Relaxed structures: Hf4RhZn

In Hf4RhZn, a fraction x of the Rh atoms was replaced by Co. Every composition used one cell of 12 atoms with 2 of these sites, and the atoms and the lattice relaxed.

Hf4RhZn (P4/mmm), relaxed in GAM (VASP):
{"group": "P4/mmm", "cell": {"a": 3.273, "c": 10.947}, "sites": [["Hf", "2g", 0, 0, 0.3369], ["Hf", "2h", 0.5, 0.5, 0.1524], ["Rh", "1a", 0, 0, 0], ["Zn", "1d", 0.5, 0.5, 0.5]]}

Hf4RhZn (P4/mmm), relaxed in r2SCAN+rVV10 (our DFT code):
{"group": "P4/mmm", "cell": {"a": 3.241, "c": 10.763}, "sites": [["Hf", "2g", 0, 0, 0.3382], ["Hf", "2h", 0.5, 0.5, 0.1516], ["Rh", "1a", 0, 0, 0], ["Zn", "1d", 0.5, 0.5, 0.5]]}

Hf8CoRhZn2 (I4/mmm), spin-polarized, relaxed in PBEsol (our DFT code):
{"group": "I4/mmm", "cell": {"a": 4.528, "c": 21.457}, "sites": [["Co", "2a", 0, 0, 0], ["Hf", "4e", 0, 0, 0.1679], ["Hf", "4e", 0, 0, 0.3316], ["Hf", "8g", 0, 0.5, 0.0739], ["Rh", "2b", 0, 0, 0.5], ["Zn", "4d", 0, 0.5, 0.25]]}

Hf8CoRhZn2 (I4/mmm), spin-polarized, relaxed in GAM (VASP):
{"group": "I4/mmm", "cell": {"a": 4.59, "c": 22.041}, "sites": [["Co", "2a", 0, 0, 0], ["Hf", "4e", 0, 0, 0.1673], ["Hf", "4e", 0, 0, 0.3322], ["Hf", "8g", 0, 0.5, 0.0746], ["Rh", "2b", 0, 0, 0.5], ["Zn", "4d", 0, 0.5, 0.25]]}

Hf8CoRhZn2 (I4/mmm), spin-polarized, relaxed in r2SCAN+rVV10 (our DFT code):
{"group": "I4/mmm", "cell": {"a": 4.54, "c": 21.77}, "sites": [["Co", "2a", 0, 0, 0], ["Hf", "4e", 0, 0, 0.1679], ["Hf", "4e", 0, 0, 0.3311], ["Hf", "8g", 0, 0.5, 0.0746], ["Rh", "2b", 0, 0, 0.5], ["Zn", "4d", 0, 0.5, 0.25]]}

Hf4CoZn (P4/mmm), relaxed in r2SCAN (our DFT code):
{"group": "P4/mmm", "cell": {"a": 3.188, "c": 10.89}, "sites": [["Co", "1a", 0, 0, 0], ["Hf", "2g", 0, 0, 0.3333], ["Hf", "2h", 0.5, 0.5, 0.1431], ["Zn", "1d", 0.5, 0.5, 0.5]]}

Hf4CoZn (P4/mmm), relaxed in PBEsol (our DFT code):
{"group": "P4/mmm", "cell": {"a": 3.165, "c": 10.778}, "sites": [["Co", "1a", 0, 0, 0], ["Hf", "2g", 0, 0, 0.3332], ["Hf", "2h", 0.5, 0.5, 0.1428], ["Zn", "1d", 0.5, 0.5, 0.5]]}

Hf4CoZn (P4/mmm), relaxed in GAM (VASP):
{"group": "P4/mmm", "cell": {"a": 3.216, "c": 10.99}, "sites": [["Co", "1a", 0, 0, 0], ["Hf", "2g", 0, 0, 0.3323], ["Hf", "2h", 0.5, 0.5, 0.1437], ["Zn", "1d", 0.5, 0.5, 0.5]]}
